Relaxed structures from a DFT study of Co at the (11-21)[1-100] symmetric tilt grain boundary in hcp Ru

They can include metastable forms and reference structures, such as a clean host or a free molecule. Learned potentials proposed many of the starting structures, and made any amorphous part.

A periodic cell (CoRu159, net moment 1.5 μB), relaxed in r2SCAN with the first 28 atoms held:
160
Lattice="9.3673 0 0 -4.6836 8.9433 0 0 0 25.8807" pbc="T T T"
Ru 2.342 2.517 0
Ru 7.025 2.517 0
Ru 0 6.989 0
Ru 4.684 6.989 0
Ru 1.033 0.376 0.723
Ru 5.717 0.376 0.723
Ru -1.309 4.848 0.723
Ru 3.375 4.848 0.723
Ru 0.158 2.822 1.337
Ru 4.842 2.822 1.337
Ru -2.184 7.294 1.337
Ru 2.5 7.294 1.337
Ru 3.35 0.806 1.944
Ru 8.034 0.806 1.944
Ru 1.008 5.278 1.944
Ru 5.692 5.278 1.944
Ru 1.333 0.806 23.937
Ru 6.017 0.806 23.937
Ru -1.008 5.278 23.937
Ru 3.675 5.278 23.937
Ru -0.158 2.822 24.543
Ru 4.526 2.822 24.543
Ru -2.5 7.294 24.543
Ru 2.184 7.294 24.543
Ru 3.65 0.376 25.157
Ru 8.334 0.376 25.157
Ru 1.309 4.848 25.157
Ru 5.992 4.848 25.157
Ru 2.496 3.229 2.607
Ru 7.181 3.229 2.61
Ru 0.155 7.7 2.608
Ru 4.839 7.701 2.608
Ru 0.97 1.204 3.25
Ru 3.312 5.675 3.248
Ru 5.653 1.204 3.251
Ru -1.372 5.674 3.25
Ru 0.188 3.658 3.887
Ru 4.871 3.657 3.886
Ru -2.154 8.13 3.887
Ru 2.53 8.131 3.889
Ru 3.309 1.63 4.54
Ru 0.965 6.099 4.541
Ru 5.649 6.098 4.541
Ru 7.991 1.631 4.551
Ru 2.526 4.073 5.191
Ru 7.208 4.07 5.193
Ru 0.183 8.538 5.192
Ru 4.868 8.544 5.191
Ru 0.969 2.043 5.834
Ru 5.651 2.042 5.834
Ru -1.375 6.51 5.836
Ru 3.311 6.511 5.836
Ru 2.523 0.01 6.471
Ru 7.204 0.009 6.469
Ru 0.18 4.478 6.472
Ru 4.862 4.48 6.47
Ru 3.308 2.447 7.118
Ru 7.996 2.45 7.12
Ru 0.968 6.918 7.111
Ru 5.654 6.92 7.105
Ru 0.185 0.414 7.754
Ru 4.865 0.417 7.753
Ru -2.151 4.889 7.766
Ru 2.526 4.89 7.752
Ru 0.954 2.863 8.406
Ru 5.655 2.862 8.406
Ru -1.378 7.326 8.404
Ru 3.307 7.333 8.402
Ru 2.53 0.832 9.051
Ru 7.218 0.837 9.063
Ru 0.169 5.302 9.057
Ru 4.874 5.305 9.053
Co -1.366 3.292 9.672
Ru 3.314 3.285 9.687
Ru -3.71 7.76 9.698
Ru 0.976 7.758 9.693
Ru 0.129 1.268 10.332
Ru 4.835 1.255 10.335
Ru -2.18 5.725 10.317
Ru 2.495 5.73 10.325
Ru 1.003 3.684 10.991
Ru 5.699 3.676 10.98
Ru -1.336 8.15 10.995
Ru 3.345 8.152 10.993
Ru 7.194 1.693 11.549
Ru 2.494 1.664 11.584
Ru 0.162 6.147 11.598
Ru 4.837 6.133 11.599
Ru -1.292 4.096 12.194
Ru 3.374 4.103 12.199
Ru -3.645 8.582 12.216
Ru 1.062 8.604 12.235
Ru -2.355 6.418 12.937
Ru 2.338 6.421 12.938
Ru -0.025 1.948 12.951
Ru 4.626 1.957 12.969
Ru 1.315 4.081 13.66
Ru 6.004 4.074 13.65
Ru -1.031 8.545 13.659
Ru 3.656 8.544 13.663
Ru 6.86 1.616 14.242
Ru 2.191 1.63 14.258
Ru -0.161 6.1 14.269
Ru 4.529 6.099 14.27
Ru -1.015 3.646 14.867
Ru 3.676 3.651 14.885
Ru -3.35 8.123 14.88
Ru 1.329 8.12 14.881
Ru -0.167 1.229 15.544
Ru 4.519 1.228 15.545
Ru -2.499 5.697 15.539
Ru 2.184 5.7 15.544
Ru 6.058 3.25 16.172
Ru 1.372 3.254 16.178
Ru -0.972 7.724 16.184
Ru 3.713 7.724 16.184
Ru 2.151 0.803 16.822
Ru 6.836 0.802 16.819
Ru -0.19 5.272 16.82
Ru 4.496 5.275 16.825
Ru -0.969 2.834 17.474
Ru 3.716 2.834 17.474
Ru -3.309 7.306 17.475
Ru 1.373 7.306 17.477
Ru -0.185 0.393 18.126
Ru 4.497 0.393 18.128
Ru -2.527 4.864 18.123
Ru 2.156 4.865 18.125
Ru 1.371 2.428 18.769
Ru 6.055 2.427 18.767
Ru -0.97 6.897 18.769
Ru 3.713 6.899 18.77
Ru -0.182 4.46 19.406
Ru 4.501 4.46 19.406
Ru -2.524 8.932 19.405
Ru 2.159 8.933 19.405
Ru -0.971 2.026 20.043
Ru 3.712 2.026 20.044
Ru -3.313 6.497 20.043
Ru 1.371 6.497 20.043
Ru 2.156 4.057 20.689
Ru 6.84 4.057 20.688
Ru -0.186 8.529 20.689
Ru 4.498 8.529 20.689
Ru 1.375 1.616 21.339
Ru 6.058 1.617 21.339
Ru -0.967 6.088 21.339
Ru 3.717 6.088 21.339
Ru -0.189 3.648 21.992
Ru 4.495 3.648 21.992
Ru -2.531 8.119 21.992
Ru 2.153 8.119 21.992
Ru 3.711 1.196 22.631
Ru 8.395 1.196 22.631
Ru 1.37 5.668 22.631
Ru 6.053 5.668 22.631
Ru 2.185 3.224 23.272
Ru 6.869 3.224 23.272
Ru -0.157 7.695 23.272
Ru 4.527 7.695 23.272

A slab (CoRu159, net moment 6.4 μB), relaxed in r2SCAN with the first 28 atoms held:
160
Lattice="9.3673 0 0 -4.6836 8.9433 0 0 0 37.85" pbc="T T F"
Ru 1.324 0.808 16.659
Ru 6.008 0.808 16.659
Ru -1.018 5.279 16.659
Ru 3.666 5.279 16.659
Ru -0.171 2.824 17.26
Ru 4.512 2.824 17.26
Ru -2.513 7.295 17.26
Ru 2.17 7.295 17.26
Ru 3.639 0.375 17.881
Ru 8.323 0.375 17.881
Ru 1.298 4.847 17.881
Ru 5.981 4.847 17.881
Ru 2.342 2.521 18.608
Ru 7.025 2.521 18.608
Ru 0 6.993 18.608
Ru 4.683 6.993 18.608
Ru 1.017 0.392 19.326
Ru 5.701 0.392 19.326
Ru -1.324 4.863 19.326
Ru 3.359 4.863 19.326
Ru 0.151 2.844 19.934
Ru 4.834 2.844 19.934
Ru -2.191 7.316 19.934
Ru 2.492 7.316 19.934
Ru 3.34 0.829 20.549
Ru 8.024 0.829 20.549
Ru 0.998 5.301 20.549
Ru 5.682 5.301 20.549
Ru 6.051 4.048 6.498
Ru -0.976 8.508 6.498
Ru 3.723 8.526 6.489
Co 1.336 4.024 6.569
Ru 6.838 1.619 7.044
Ru 2.165 1.629 7.063
Ru -0.176 6.099 7.07
Ru 4.493 6.119 7.059
Ru -0.983 3.68 7.632
Ru 3.747 3.687 7.622
Ru -3.29 8.147 7.617
Ru 1.378 8.144 7.604
Ru -0.178 1.223 8.23
Ru 4.504 1.211 8.218
Ru -2.523 5.695 8.226
Ru 2.166 5.707 8.227
Ru 1.34 3.246 8.949
Ru 6.031 3.258 8.907
Ru -0.989 7.723 8.92
Ru 3.694 7.739 8.924
Ru 2.139 0.816 9.54
Ru 6.82 0.817 9.542
Ru 4.489 5.296 9.547
Ru -0.199 5.281 9.556
Ru -0.982 2.84 10.198
Ru 3.706 2.847 10.191
Ru -3.318 7.312 10.201
Ru 1.366 7.312 10.199
Ru -0.197 0.407 10.841
Ru 4.488 0.4 10.838
Ru -2.54 4.878 10.841
Ru 2.147 4.883 10.84
Ru 1.368 2.441 11.483
Ru 6.048 2.433 11.503
Ru -0.978 6.902 11.499
Ru 3.706 6.907 11.5
Ru 2.148 0.001 12.132
Ru -0.193 4.467 12.132
Ru 4.489 4.465 12.13
Ru 2.148 8.939 12.13
Ru -0.982 2.03 12.767
Ru 3.705 2.031 12.765
Ru -3.322 6.502 12.768
Ru 1.362 6.503 12.768
Ru 2.146 4.061 13.411
Ru 6.83 4.063 13.413
Ru -0.196 8.534 13.411
Ru 4.489 8.536 13.412
Ru 1.363 1.62 14.067
Ru 6.048 1.619 14.064
Ru -0.977 6.091 14.066
Ru 3.706 6.092 14.065
Ru -0.199 3.649 14.715
Ru 4.485 3.651 14.715
Ru -2.541 8.123 14.715
Ru 2.143 8.123 14.716
Ru 3.702 1.199 15.353
Ru 8.385 1.198 15.354
Ru 1.359 5.67 15.354
Ru 6.043 5.669 15.355
Ru 2.178 3.227 15.994
Ru 6.861 3.226 15.995
Ru -0.165 7.698 15.995
Ru 4.519 7.698 15.996
Ru 2.49 3.248 21.212
Ru 7.174 3.247 21.212
Ru 0.148 7.72 21.212
Ru 4.832 7.719 21.213
Ru -1.38 5.693 21.85
Ru 0.962 1.221 21.851
Ru 5.645 1.221 21.85
Ru 3.304 5.693 21.85
Ru 0.177 3.672 22.487
Ru 4.861 3.672 22.487
Ru -2.165 8.144 22.487
Ru 2.519 8.143 22.487
Ru 3.298 1.64 23.141
Ru 7.982 1.64 23.142
Ru 0.956 6.111 23.141
Ru 5.64 6.111 23.141
Ru 2.517 4.081 23.789
Ru 7.201 4.081 23.789
Ru 0.175 8.552 23.789
Ru 4.859 8.552 23.789
Ru 0.957 2.053 24.435
Ru 5.641 2.053 24.435
Ru -1.385 6.524 24.435
Ru 3.299 6.524 24.435
Ru 2.515 0.02 25.076
Ru 7.198 0.02 25.077
Ru 0.173 4.492 25.077
Ru 4.856 4.492 25.076
Ru 3.3 2.455 25.717
Ru 7.984 2.456 25.717
Ru 0.958 6.927 25.717
Ru 5.642 6.927 25.717
Ru 0.176 0.423 26.352
Ru 4.86 0.423 26.352
Ru -2.166 4.894 26.352
Ru 2.518 4.894 26.352
Ru 0.955 2.869 27.01
Ru 5.639 2.869 27.01
Ru -1.387 7.341 27.01
Ru 3.297 7.341 27.009
Ru 2.52 0.831 27.65
Ru 7.203 0.831 27.65
Ru 0.178 5.302 27.65
Ru 4.861 5.302 27.65
Ru -1.389 3.279 28.305
Ru 3.295 3.279 28.305
Ru -3.731 7.751 28.305
Ru 0.953 7.751 28.305
Ru 0.164 1.25 28.927
Ru 4.847 1.25 28.927
Ru -2.178 5.721 28.927
Ru 2.505 5.721 28.927
Ru 0.974 3.682 29.625
Ru 5.657 3.681 29.625
Ru -1.368 8.153 29.626
Ru 3.316 8.153 29.625
Ru 2.541 1.672 30.237
Ru 7.225 1.672 30.237
Ru 0.2 6.144 30.236
Ru 4.883 6.144 30.237
Ru -1.375 4.098 30.796
Ru 3.309 4.098 30.796
Ru -3.717 8.571 30.796
Ru 0.967 8.57 30.796
Ru 0.185 2.038 31.352
Ru 4.869 2.038 31.352
Ru -2.157 6.509 31.352
Ru 2.527 6.51 31.352

A slab (CoRu160, net moment 6.2 μB), relaxed in r2SCAN with the first 28 atoms held:
161
Lattice="9.3673 0 0 -4.6836 8.9433 0 0 0 37.85" pbc="T T F"
Ru 1.324 0.808 16.659
Ru 6.008 0.808 16.659
Ru -1.018 5.279 16.659
Ru 3.666 5.279 16.659
Ru -0.171 2.824 17.26
Ru 4.512 2.824 17.26
Ru -2.513 7.295 17.26
Ru 2.17 7.295 17.26
Ru 3.639 0.375 17.881
Ru 8.323 0.375 17.881
Ru 1.298 4.847 17.881
Ru 5.981 4.847 17.881
Ru 2.342 2.521 18.608
Ru 7.025 2.521 18.608
Ru 0 6.993 18.608
Ru 4.683 6.993 18.608
Ru 1.017 0.392 19.326
Ru 5.701 0.392 19.326
Ru -1.324 4.863 19.326
Ru 3.359 4.863 19.326
Ru 0.151 2.844 19.934
Ru 4.834 2.844 19.934
Ru -2.191 7.316 19.934
Ru 2.492 7.316 19.934
Ru 3.34 0.829 20.549
Ru 8.024 0.829 20.549
Ru 0.998 5.301 20.549
Ru 5.682 5.301 20.549
Co -0.17 2.011 5.902
Ru 1.365 4.034 6.46
Ru 6.026 4.029 6.482
Ru -0.97 8.533 6.501
Ru 3.727 8.529 6.477
Ru 2.124 1.631 7.022
Ru 6.844 1.63 7.031
Ru 4.488 6.122 7.047
Ru -0.174 6.118 7.055
Ru -0.969 3.688 7.606
Ru 3.709 3.676 7.602
Ru -3.3 8.138 7.616
Ru 1.386 8.161 7.598
Ru 4.507 1.212 8.244
Ru -2.524 5.689 8.218
Ru 2.168 5.71 8.236
Ru -0.174 1.196 8.277
Ru 1.36 3.263 8.909
Ru 6.041 3.256 8.909
Ru -0.986 7.733 8.924
Ru 3.692 7.721 8.93
Ru 2.148 0.815 9.547
Ru 6.825 0.815 9.547
Ru -0.2 5.291 9.548
Ru 4.487 5.284 9.542
Ru -0.976 2.843 10.203
Ru 3.703 2.838 10.197
Ru -3.317 7.31 10.191
Ru 1.364 7.316 10.2
Ru -0.197 0.407 10.844
Ru 4.486 0.404 10.843
Ru -2.539 4.879 10.836
Ru 2.143 4.88 10.834
Ru 1.364 2.437 11.496
Ru 6.048 2.436 11.496
Ru -0.98 6.905 11.501
Ru 3.707 6.906 11.497
Ru -0.193 4.468 12.13
Ru 4.488 4.467 12.128
Ru -2.536 8.94 12.129
Ru 2.149 8.939 12.132
Ru -0.981 2.031 12.768
Ru 3.704 2.03 12.766
Ru -3.322 6.501 12.767
Ru 1.362 6.503 12.765
Ru 2.146 4.063 13.411
Ru 6.829 4.062 13.411
Ru -0.196 8.535 13.415
Ru 4.489 8.531 13.418
Ru 1.363 1.619 14.066
Ru 6.047 1.62 14.064
Ru -0.977 6.09 14.064
Ru 3.705 6.09 14.064
Ru -0.199 3.651 14.715
Ru 4.485 3.651 14.714
Ru -2.54 8.122 14.715
Ru 2.143 8.122 14.716
Ru 3.701 1.198 15.354
Ru 8.385 1.198 15.355
Ru 1.359 5.67 15.353
Ru 6.043 5.67 15.353
Ru 2.178 3.226 15.994
Ru 6.862 3.226 15.995
Ru -0.164 7.698 15.995
Ru 4.519 7.698 15.994
Ru 2.49 3.248 21.213
Ru 7.174 3.248 21.213
Ru 0.148 7.719 21.213
Ru 4.832 7.719 21.213
Ru -1.38 5.693 21.85
Ru 0.962 1.221 21.85
Ru 5.645 1.221 21.85
Ru 3.304 5.693 21.85
Ru 0.177 3.672 22.487
Ru 4.861 3.672 22.487
Ru -2.165 8.143 22.487
Ru 2.519 8.143 22.487
Ru 3.298 1.64 23.141
Ru 7.982 1.64 23.141
Ru 0.956 6.111 23.141
Ru 5.64 6.111 23.142
Ru 2.517 4.081 23.789
Ru 7.201 4.081 23.789
Ru 0.175 8.552 23.789
Ru 4.859 8.552 23.789
Ru 0.957 2.053 24.435
Ru 5.641 2.053 24.435
Ru -1.385 6.524 24.435
Ru 3.299 6.524 24.435
Ru 2.515 0.02 25.076
Ru 7.198 0.02 25.076
Ru 0.173 4.492 25.076
Ru 4.857 4.492 25.076
Ru 3.3 2.455 25.716
Ru 7.984 2.455 25.716
Ru 0.958 6.927 25.717
Ru 5.642 6.927 25.716
Ru 0.176 0.423 26.351
Ru 4.86 0.423 26.352
Ru -2.165 4.894 26.352
Ru 2.518 4.894 26.352
Ru 0.955 2.869 27.009
Ru 5.639 2.869 27.009
Ru -1.387 7.341 27.009
Ru 3.297 7.341 27.009
Ru 2.52 0.831 27.65
Ru 7.203 0.831 27.65
Ru 0.178 5.302 27.65
Ru 4.861 5.302 27.65
Ru -1.389 3.279 28.304
Ru 3.294 3.279 28.305
Ru -3.731 7.751 28.304
Ru 0.953 7.751 28.305
Ru 0.164 1.25 28.927
Ru 4.847 1.25 28.927
Ru -2.178 5.721 28.927
Ru 2.505 5.721 28.927
Ru 0.974 3.681 29.625
Ru 5.658 3.681 29.625
Ru -1.368 8.153 29.625
Ru 3.316 8.153 29.625
Ru 2.541 1.672 30.237
Ru 7.225 1.672 30.237
Ru 0.2 6.144 30.236
Ru 4.883 6.144 30.237
Ru -1.375 4.098 30.796
Ru 3.308 4.098 30.796
Ru -3.718 8.571 30.796
Ru 0.967 8.57 30.796
Ru 0.185 2.038 31.352
Ru 4.868 2.038 31.352
Ru -2.157 6.509 31.352
Ru 2.527 6.51 31.352

A slab (CoRu159, net moment 6.2 μB), relaxed in r2SCAN with the first 28 atoms held:
160
Lattice="9.3673 0 0 -4.6836 8.9433 0 0 0 37.85" pbc="T T F"
Ru 1.324 0.808 16.659
Ru 6.008 0.808 16.659
Ru -1.018 5.279 16.659
Ru 3.666 5.279 16.659
Ru -0.171 2.824 17.26
Ru 4.512 2.824 17.26
Ru -2.513 7.295 17.26
Ru 2.17 7.295 17.26
Ru 3.639 0.375 17.881
Ru 8.323 0.375 17.881
Ru 1.298 4.847 17.881
Ru 5.981 4.847 17.881
Ru 2.342 2.521 18.608
Ru 7.025 2.521 18.608
Ru 0 6.993 18.608
Ru 4.683 6.993 18.608
Ru 1.017 0.392 19.326
Ru 5.701 0.392 19.326
Ru -1.324 4.863 19.326
Ru 3.359 4.863 19.326
Ru 0.151 2.844 19.934
Ru 4.834 2.844 19.934
Ru -2.191 7.316 19.934
Ru 2.492 7.316 19.934
Ru 3.34 0.829 20.549
Ru 8.024 0.829 20.549
Ru 0.998 5.301 20.549
Ru 5.682 5.301 20.549
Ru 1.373 4.047 6.497
Ru 6.057 4.047 6.497
Ru -0.969 8.519 6.497
Ru 3.715 8.519 6.497
Ru 2.156 1.637 7.053
Ru 6.84 1.637 7.053
Ru -0.186 6.109 7.053
Ru 4.498 6.109 7.053
Ru -0.954 3.683 7.612
Ru 3.73 3.683 7.612
Ru -3.296 8.154 7.612
Ru 1.388 8.154 7.612
Ru -0.179 1.22 8.223
Ru 4.504 1.22 8.223
Ru -2.521 5.691 8.223
Ru 2.163 5.691 8.223
Ru 1.352 3.259 8.921
Ru 6.036 3.259 8.921
Ru -0.989 7.731 8.921
Ru 3.694 7.731 8.921
Ru 2.14 0.817 9.546
Ru 6.824 0.817 9.546
Ru -0.201 5.289 9.546
Ru 4.482 5.289 9.546
Ru -0.976 2.84 10.2
Ru 3.708 2.84 10.2
Ru -3.318 7.312 10.2
Ru 1.366 7.312 10.2
Ru -0.197 0.406 10.84
Ru 4.486 0.406 10.84
Ru -2.539 4.878 10.84
Ru 2.145 4.878 10.84
Ru 1.364 2.434 11.5
Ru 6.047 2.434 11.5
Ru -0.978 6.905 11.5
Ru 3.705 6.905 11.5
Ru -0.194 4.467 12.13
Ru 4.49 4.467 12.13
Ru -2.536 8.939 12.13
Ru 2.148 8.939 12.13
Ru -0.981 2.031 12.766
Ru 3.703 2.031 12.766
Ru -3.322 6.503 12.766
Ru 1.361 6.503 12.766
Ru 2.146 4.063 13.412
Ru 6.83 4.063 13.412
Ru -0.196 8.534 13.412
Ru 4.488 8.534 13.412
Ru 1.364 1.619 14.065
Ru 6.048 1.619 14.065
Ru -0.978 6.091 14.065
Ru 3.706 6.091 14.065
Ru -0.199 3.651 14.716
Ru 4.484 3.65 14.715
Ru -2.541 8.122 14.716
Ru 2.142 8.122 14.716
Ru 3.701 1.198 15.355
Ru 8.385 1.198 15.354
Ru 1.359 5.67 15.355
Ru 6.043 5.67 15.354
Ru 2.178 3.226 15.995
Ru 6.861 3.226 15.995
Ru -0.164 7.698 15.995
Ru 4.519 7.698 15.995
Ru 2.49 3.248 21.212
Ru 7.174 3.247 21.213
Ru 0.148 7.72 21.213
Ru 4.832 7.719 21.212
Ru -1.38 5.692 21.85
Ru 3.304 5.693 21.849
Ru 0.962 1.222 21.85
Ru 5.645 1.222 21.852
Ru 0.177 3.672 22.488
Ru 4.861 3.672 22.487
Ru -2.165 8.144 22.487
Ru 2.519 8.144 22.487
Ru 3.299 1.64 23.142
Ru 7.982 1.64 23.142
Ru 0.957 6.112 23.141
Ru 5.641 6.112 23.142
Ru 2.517 4.082 23.788
Ru 7.201 4.08 23.79
Ru 0.176 8.552 23.79
Ru 4.859 8.553 23.788
Ru 0.959 2.053 24.434
Ru 5.641 2.053 24.436
Ru -1.385 6.524 24.435
Ru 3.3 6.524 24.434
Ru 2.513 0.02 25.076
Ru 7.198 0.022 25.079
Ru 0.173 4.493 25.074
Ru 4.857 4.489 25.078
Ru 3.3 2.456 25.714
Ru 7.982 2.46 25.724
Ru 0.958 6.925 25.718
Ru 5.641 6.926 25.716
Ru 0.177 0.423 26.349
Ru 4.86 0.421 26.353
Ru -2.169 4.897 26.351
Ru 2.522 4.896 26.354
Ru 0.961 2.873 27.004
Ru 5.639 2.869 27.016
Ru -1.385 7.338 27.008
Ru 3.297 7.339 27.012
Ru 7.197 0.831 27.649
Ru 2.521 0.829 27.654
Ru 0.178 5.299 27.651
Ru 4.858 5.304 27.651
Ru -1.379 3.272 28.284
Ru 3.296 3.28 28.322
Ru -3.727 7.751 28.297
Ru 0.953 7.75 28.304
Ru 0.173 1.247 28.907
Ru 4.839 1.242 28.925
Ru -2.18 5.719 28.938
Ru 2.502 5.723 28.929
Ru 0.981 3.669 29.61
Ru 5.648 3.678 29.631
Ru -1.365 8.142 29.626
Ru 3.316 8.16 29.619
Ru 2.546 1.67 30.239
Ru 0.194 6.139 30.219
Ru 4.881 6.152 30.225
Ru 7.247 1.682 30.264
Co -1.336 4.095 30.715
Ru 3.312 4.091 30.803
Ru -3.716 8.571 30.787
Ru 0.971 8.568 30.792
Ru 0.105 1.998 31.343
Ru -2.185 6.5 31.346
Ru 4.871 2.032 31.36
Ru 2.519 6.514 31.355

A slab (CoRu159, net moment 1.3 μB), relaxed in r2SCAN with the first 28 atoms held:
160
Lattice="9.3673 0 0 -4.6836 8.9433 0 0 0 37.85" pbc="T T F"
Ru 1.324 0.808 16.659
Ru 6.008 0.808 16.659
Ru -1.018 5.279 16.659
Ru 3.666 5.279 16.659
Ru -0.171 2.824 17.26
Ru 4.512 2.824 17.26
Ru -2.513 7.295 17.26
Ru 2.17 7.295 17.26
Ru 3.639 0.375 17.881
Ru 8.323 0.375 17.881
Ru 1.298 4.847 17.881
Ru 5.981 4.847 17.881
Ru 2.342 2.521 18.608
Ru 7.025 2.521 18.608
Ru 0 6.993 18.608
Ru 4.683 6.993 18.608
Ru 1.017 0.392 19.326
Ru 5.701 0.392 19.326
Ru -1.324 4.863 19.326
Ru 3.359 4.863 19.326
Ru 0.151 2.844 19.934
Ru 4.834 2.844 19.934
Ru -2.191 7.316 19.934
Ru 2.492 7.316 19.934
Ru 3.34 0.829 20.549
Ru 8.024 0.829 20.549
Ru 0.998 5.301 20.549
Ru 5.682 5.301 20.549
Ru 6.046 4.052 6.49
Ru -0.975 8.512 6.489
Ru 3.72 8.527 6.484
Co 1.341 4.03 6.565
Ru 6.837 1.618 7.047
Ru 2.16 1.621 7.064
Ru -0.175 6.094 7.072
Ru 4.492 6.111 7.06
Ru -0.978 3.678 7.632
Ru 3.738 3.687 7.624
Ru -3.294 8.146 7.62
Ru 1.38 8.146 7.603
Ru -0.179 1.223 8.232
Ru 4.505 1.213 8.219
Ru -2.521 5.692 8.226
Ru 2.165 5.711 8.228
Ru 1.341 3.247 8.944
Ru 6.032 3.259 8.909
Ru -0.99 7.725 8.919
Ru 3.694 7.737 8.924
Ru 2.139 0.814 9.541
Ru 6.819 0.816 9.542
Ru 4.488 5.294 9.548
Ru -0.2 5.282 9.555
Ru -0.983 2.84 10.198
Ru 3.706 2.846 10.191
Ru -3.318 7.312 10.201
Ru 1.365 7.312 10.199
Ru -0.197 0.407 10.842
Ru 4.488 0.4 10.838
Ru -2.54 4.878 10.841
Ru 2.146 4.882 10.841
Ru 1.367 2.441 11.483
Ru 6.047 2.434 11.502
Ru -0.979 6.903 11.498
Ru 3.706 6.907 11.499
Ru 2.147 0.001 12.132
Ru -0.193 4.467 12.131
Ru 4.489 4.465 12.13
Ru 2.148 8.939 12.13
Ru -0.982 2.03 12.767
Ru 3.705 2.03 12.765
Ru -3.322 6.502 12.768
Ru 1.362 6.503 12.767
Ru 2.145 4.061 13.411
Ru 6.83 4.063 13.413
Ru -0.196 8.534 13.411
Ru 4.489 8.536 13.412
Ru 1.363 1.62 14.067
Ru 6.048 1.619 14.064
Ru -0.978 6.091 14.066
Ru 3.706 6.091 14.065
Ru -0.199 3.649 14.715
Ru 4.485 3.651 14.715
Ru -2.54 8.123 14.715
Ru 2.143 8.123 14.716
Ru 3.701 1.199 15.352
Ru 8.385 1.198 15.354
Ru 1.359 5.67 15.354
Ru 6.043 5.669 15.354
Ru 2.177 3.227 15.994
Ru 6.861 3.226 15.995
Ru -0.165 7.698 15.995
Ru 4.519 7.698 15.996
Ru 2.49 3.248 21.212
Ru 7.174 3.247 21.212
Ru 0.148 7.72 21.212
Ru 4.832 7.719 21.213
Ru -1.38 5.693 21.85
Ru 0.961 1.222 21.85
Ru 5.645 1.222 21.85
Ru 3.304 5.693 21.85
Ru 0.177 3.672 22.487
Ru 4.861 3.672 22.487
Ru -2.165 8.144 22.487
Ru 2.519 8.143 22.487
Ru 3.298 1.64 23.141
Ru 7.982 1.64 23.142
Ru 0.957 6.112 23.141
Ru 5.64 6.111 23.141
Ru 2.517 4.081 23.789
Ru 7.201 4.081 23.789
Ru 0.175 8.553 23.789
Ru 4.859 8.552 23.789
Ru 0.957 2.053 24.435
Ru 5.641 2.053 24.435
Ru -1.385 6.524 24.435
Ru 3.299 6.524 24.435
Ru 2.515 0.02 25.076
Ru 7.198 0.02 25.076
Ru 0.173 4.492 25.076
Ru 4.857 4.492 25.076
Ru 3.3 2.456 25.716
Ru 7.984 2.456 25.716
Ru 0.958 6.927 25.716
Ru 5.642 6.927 25.716
Ru 0.176 0.423 26.352
Ru 4.86 0.423 26.352
Ru -2.165 4.895 26.352
Ru 2.518 4.895 26.352
Ru 0.956 2.869 27.009
Ru 5.639 2.869 27.009
Ru -1.386 7.341 27.009
Ru 3.298 7.341 27.009
Ru 2.519 0.831 27.65
Ru 7.203 0.831 27.65
Ru 0.178 5.302 27.65
Ru 4.861 5.302 27.65
Ru -1.39 3.28 28.304
Ru 3.294 3.28 28.304
Ru -3.732 7.751 28.304
Ru 0.952 7.751 28.304
Ru 0.162 1.251 28.927
Ru 4.846 1.251 28.927
Ru -2.179 5.722 28.927
Ru 2.504 5.722 28.927
Ru 0.976 3.682 29.626
Ru 5.66 3.682 29.626
Ru -1.366 8.153 29.626
Ru 3.318 8.153 29.626
Ru 2.541 1.67 30.234
Ru 7.225 1.67 30.234
Ru 0.2 6.141 30.234
Ru 4.883 6.141 30.234
Ru -1.375 4.093 30.793
Ru 3.308 4.093 30.793
Ru -3.717 8.565 30.793
Ru 0.967 8.565 30.793
Ru 0.183 2.039 31.359
Ru 4.867 2.039 31.359
Ru -2.159 6.511 31.359
Ru 2.525 6.511 31.359
